Relaxed structures: Fm-3m LaH2(111) on Pnma TiSi(001)

10 cells of LaH2(111) on 6 of TiSi(001), with [1-21] along [010]; the film is strained by +4.8% and −2.4% in the plane and −0.2% along its normal. The learned potential PET-MAD placed the film on the substrate, for up to three pairs of terminations. DFT then relaxed up to 6 Å on each side of the interface, with the rest of the substrate held and the rest of the film rigid, and the same atoms of each slab alone.

The interface (80 H, 40 La, 60 Si and 60 Ti atoms), relaxed in r2SCAN+rVV10:
240
Lattice="7.2539 0 0 0 19.4995 0 0 0 38.4" pbc="T T F"
Si 2.719 0.216 7.141
Si 6.346 0.216 7.141
Si 2.719 6.716 7.141
Si 6.346 6.716 7.141
Si 2.719 13.215 7.141
Si 6.346 13.215 7.141
Ti 0.904 1.908 7.239
Ti 4.531 1.908 7.239
Ti 0.904 8.408 7.239
Ti 4.531 8.408 7.239
Ti 0.904 14.907 7.239
Ti 4.531 14.907 7.239
Si 2.718 3.554 8.065
Si 6.345 3.554 8.065
Si 2.718 10.054 8.065
Si 6.345 10.054 8.065
Si 2.718 16.554 8.065
Si 6.345 16.554 8.065
Ti 0.905 5.382 8.3
Ti 4.532 5.382 8.3
Ti 0.905 11.882 8.3
Ti 4.532 11.882 8.3
Ti 0.905 18.382 8.3
Ti 4.532 18.382 8.3
Ti 2.719 1.163 9.588
Ti 6.346 1.163 9.588
Si 0.906 2.981 9.623
Si 4.533 2.981 9.623
Ti 2.719 7.663 9.588
Ti 6.346 7.663 9.588
Si 0.906 9.481 9.623
Si 4.533 9.481 9.623
Ti 2.719 14.163 9.588
Ti 6.346 14.163 9.588
Si 0.906 15.981 9.623
Si 4.533 15.981 9.623
Ti 2.72 4.403 10.748
Ti 6.347 4.403 10.748
Si 0.906 6.213 10.699
Si 4.533 6.213 10.699
Ti 2.72 10.903 10.748
Ti 6.347 10.903 10.748
Si 0.906 12.713 10.699
Si 4.533 12.713 10.699
Ti 2.72 17.403 10.748
Ti 6.347 17.403 10.748
Si 0.906 19.213 10.699
Si 4.533 19.213 10.699
Ti 0.907 2.107 12.036
Ti 4.534 2.107 12.036
Ti 0.907 8.607 12.036
Ti 4.534 8.607 12.036
Ti 0.907 15.107 12.036
Ti 4.534 15.107 12.036
Si 2.72 0.286 12.119
Si 6.347 0.286 12.119
Si 2.72 6.786 12.119
Si 6.347 6.786 12.119
Si 2.72 13.286 12.119
Si 6.347 13.286 12.119
Si 2.72 3.536 13.169
Si 6.347 3.536 13.169
Si 2.72 10.036 13.169
Si 6.347 10.036 13.169
Si 2.72 16.536 13.169
Si 6.347 16.536 13.169
Ti 0.907 5.369 13.264
Ti 4.532 5.366 13.261
Ti 0.906 11.862 13.254
Ti 4.535 11.864 13.256
Ti 0.906 18.362 13.253
Ti 4.534 18.364 13.256
Ti 6.346 1.139 14.561
Ti 2.717 1.155 14.555
Si 0.902 2.974 14.604
Si 4.536 2.972 14.597
Ti 2.72 7.632 14.572
Ti 6.348 7.642 14.569
Si 0.91 9.465 14.602
Si 4.533 9.461 14.603
Ti 2.726 14.144 14.562
Ti 6.348 14.148 14.562
Si 0.909 15.969 14.611
Si 4.534 15.974 14.61
Ti 2.723 4.446 15.666
Si 0.887 6.23 15.72
Si 4.549 6.228 15.715
Ti 2.727 10.921 15.717
Ti 6.347 10.909 15.709
Si 0.903 12.74 15.687
Si 4.548 12.736 15.696
Ti 6.35 17.461 15.668
Si 0.929 19.236 15.693
Si 4.505 19.245 15.698
Ti 6.344 4.382 15.784
Ti 2.72 17.392 15.766
Ti 0.897 2.121 16.971
Ti 4.517 2.134 16.973
Ti 0.876 8.614 16.98
Ti 4.571 8.623 16.984
Ti 0.909 15.139 17.011
Ti 4.529 15.118 16.989
Si 6.348 0.304 17.237
Si 2.69 0.318 17.321
Si 2.727 6.771 17.289
Si 6.319 6.798 17.331
Si 2.727 13.32 17.255
Si 6.363 13.266 17.314
Si 2.668 3.528 17.976
Si 6.305 16.509 17.977
Ti 4.55 5.116 18.145
Ti 0.839 5.216 18.148
Si 2.737 9.851 18.082
Si 6.354 10.045 18.137
Ti 1.02 11.634 18.051
Ti 4.47 11.672 18.092
Ti 0.876 18.165 18.113
Ti 4.532 18.265 18.12
Si 6.349 3.344 18.241
Si 2.743 16.464 18.244
H 4.435 19.379 19.666
H 0.61 6.168 19.84
H 1.389 12.069 19.793
H 4.245 12.261 19.922
H 4.31 4.799 20.027
H 0.64 18.274 20.018
La 6.504 0.713 20.482
La 6.423 8.295 20.517
La 2.797 14.25 20.461
H 0.489 14.361 20.535
La 2.851 6.611 20.601
La 2.843 2.641 20.708
La 6.531 12.397 20.73
La 2.91 10.497 20.928
La 6.499 16.288 20.857
La 2.89 18.138 20.937
La 6.516 4.55 21
H 4.134 8.486 21.138
H 1.476 8.53 21.431
H 5.263 14.248 21.45
H 1.718 0.64 21.468
H 0.531 2.561 21.501
H 5.135 2.566 21.513
H 5.236 6.489 21.546
H 5.338 10.438 21.55
H 1.782 4.627 21.556
H 1.55 16.249 21.586
H 5.355 18.348 21.599
H 1.639 12.412 21.712
H 4.109 16.165 21.677
H 6.467 0.708 23.073
H 2.842 6.582 23.113
H 6.427 8.479 23.077
H 2.781 14.327 23.09
H 2.832 2.655 23.184
H 6.471 12.422 23.186
H 2.842 10.427 23.347
H 6.464 16.284 23.292
H 2.844 18.241 23.328
H 6.467 4.575 23.39
La 1.497 8.479 23.948
La 5.129 14.332 23.945
La 1.549 0.69 23.95
La 5.157 2.61 23.996
La 1.615 4.633 24.004
La 5.189 6.541 23.989
La 5.241 10.458 23.992
La 1.578 12.408 24.032
La 1.557 16.282 24.025
La 5.235 18.292 24.011
H 3.91 0.696 24.771
H 0.283 2.646 24.771
H 3.91 4.596 24.771
H 0.283 6.545 24.771
H 3.91 8.495 24.771
H 0.283 10.445 24.771
H 3.91 12.395 24.771
H 0.283 14.345 24.771
H 3.91 16.295 24.771
H 0.283 18.245 24.771
H 1.57 0.695 26.419
H 5.197 2.645 26.419
H 1.57 4.595 26.419
H 5.197 6.545 26.419
H 1.57 8.495 26.419
H 5.197 10.445 26.419
H 1.57 12.395 26.419
H 5.197 14.345 26.419
H 1.57 16.295 26.419
H 5.197 18.244 26.419
La 3.926 0.697 27.225
La 0.299 2.647 27.225
La 3.926 4.597 27.225
La 0.299 6.547 27.225
La 3.926 8.496 27.225
La 0.299 10.446 27.225
La 3.926 12.396 27.225
La 0.299 14.346 27.225
La 3.926 16.296 27.225
La 0.299 18.246 27.225
H 6.295 0.697 28.056
H 2.668 2.647 28.056
H 6.295 4.597 28.056
H 2.668 6.547 28.056
H 6.295 8.497 28.056
H 2.668 10.447 28.056
H 6.295 12.397 28.056
H 2.668 14.347 28.056
H 6.295 16.297 28.056
H 2.668 18.247 28.056
H 3.908 0.692 29.703
H 0.281 2.642 29.703
H 3.908 4.592 29.703
H 0.281 6.542 29.703
H 3.908 8.492 29.703
H 0.281 10.442 29.703
H 3.908 12.392 29.703
H 0.281 14.342 29.703
H 3.908 16.292 29.703
H 0.281 18.242 29.703
La 6.282 0.696 30.403
La 2.655 2.646 30.403
La 6.282 4.596 30.403
La 2.655 6.546 30.403
La 6.282 8.495 30.403
La 2.655 10.445 30.403
La 6.282 12.395 30.403
La 2.655 14.345 30.403
La 6.282 16.295 30.403
La 2.655 18.245 30.403
H 1.419 0.694 31.276
H 5.046 2.644 31.276
H 1.419 4.594 31.276
H 5.046 6.544 31.276
H 1.419 8.494 31.276
H 5.046 10.444 31.276
H 1.419 12.393 31.276
H 5.046 14.343 31.276
H 1.419 16.293 31.276
H 5.046 18.243 31.276

The strained slab of Fm-3m LaH2(111) alone (80 H and 40 La atoms), relaxed in r2SCAN+rVV10:
120
Lattice="7.2539 0 0 0 19.4995 0 0 0 25.6" pbc="T T F"
H 4.127 0.75 7.133
H 0.5 2.7 7.133
H 4.127 4.65 7.134
H 0.5 6.6 7.134
H 4.127 8.55 7.134
H 0.5 10.499 7.134
H 4.127 12.45 7.133
H 0.5 14.399 7.134
H 4.127 16.349 7.133
H 0.5 18.299 7.134
La 6.509 0.75 8.026
La 2.882 2.7 8.027
La 6.508 4.65 8.027
La 2.882 6.6 8.027
La 6.509 8.55 8.027
La 2.882 10.5 8.027
La 6.509 12.449 8.027
La 2.882 14.399 8.026
La 6.509 16.349 8.027
La 2.882 18.299 8.026
H 1.614 0.75 8.71
H 5.24 2.7 8.71
H 1.614 4.649 8.71
H 5.241 6.599 8.71
H 1.614 8.55 8.71
H 5.241 10.499 8.71
H 1.614 12.449 8.71
H 5.24 14.399 8.71
H 1.614 16.349 8.71
H 5.24 18.299 8.71
H 6.476 0.749 10.359
H 2.85 2.699 10.359
H 6.477 4.649 10.359
H 2.85 6.599 10.359
H 6.476 8.549 10.359
H 2.849 10.499 10.359
H 6.476 12.449 10.359
H 2.85 14.399 10.359
H 6.476 16.349 10.359
H 2.849 18.299 10.359
La 1.588 0.749 11.175
La 5.215 2.699 11.175
La 1.588 4.649 11.175
La 5.215 6.599 11.175
La 1.588 8.549 11.175
La 5.215 10.499 11.175
La 1.588 12.449 11.175
La 5.215 14.399 11.174
La 1.588 16.349 11.175
La 5.215 18.299 11.174
H 3.941 0.749 11.973
H 0.315 2.699 11.973
H 3.941 4.649 11.973
H 0.315 6.599 11.973
H 3.941 8.549 11.973
H 0.315 10.498 11.973
H 3.941 12.448 11.973
H 0.315 14.398 11.973
H 3.941 16.348 11.973
H 0.315 18.298 11.973
H 1.602 0.748 13.621
H 5.229 2.698 13.621
H 1.602 4.648 13.621
H 5.229 6.598 13.621
H 1.602 8.548 13.621
H 5.229 10.498 13.621
H 1.602 12.448 13.621
H 5.229 14.398 13.621
H 1.602 16.348 13.621
H 5.229 18.298 13.621
La 3.958 0.75 14.427
La 0.331 2.7 14.427
La 3.958 4.65 14.427
La 0.331 6.6 14.427
La 3.958 8.55 14.427
La 0.331 10.499 14.427
La 3.958 12.45 14.427
La 0.331 14.399 14.427
La 3.958 16.349 14.427
La 0.331 18.299 14.427
H 6.327 0.75 15.257
H 2.7 2.7 15.257
H 6.327 4.65 15.257
H 2.7 6.6 15.257
H 6.327 8.55 15.257
H 2.7 10.5 15.257
H 6.327 12.45 15.257
H 2.7 14.4 15.257
H 6.327 16.35 15.257
H 2.7 18.3 15.257
H 3.94 0.745 16.905
H 0.313 2.695 16.905
H 3.94 4.645 16.905
H 0.313 6.595 16.905
H 3.94 8.545 16.905
H 0.313 10.495 16.905
H 3.94 12.445 16.905
H 0.313 14.395 16.905
H 3.94 16.345 16.905
H 0.313 18.295 16.905
La 6.314 0.749 17.605
La 2.687 2.699 17.605
La 6.314 4.649 17.605
La 2.687 6.599 17.605
La 6.314 8.549 17.605
La 2.687 10.499 17.605
La 6.314 12.448 17.605
La 2.687 14.399 17.605
La 6.314 16.348 17.605
La 2.687 18.298 17.605
H 1.451 0.747 18.478
H 5.078 2.697 18.478
H 1.451 4.647 18.478
H 5.078 6.597 18.478
H 1.451 8.547 18.478
H 5.078 10.497 18.478
H 1.451 12.447 18.478
H 5.078 14.396 18.478
H 1.451 16.346 18.478
H 5.078 18.296 18.478
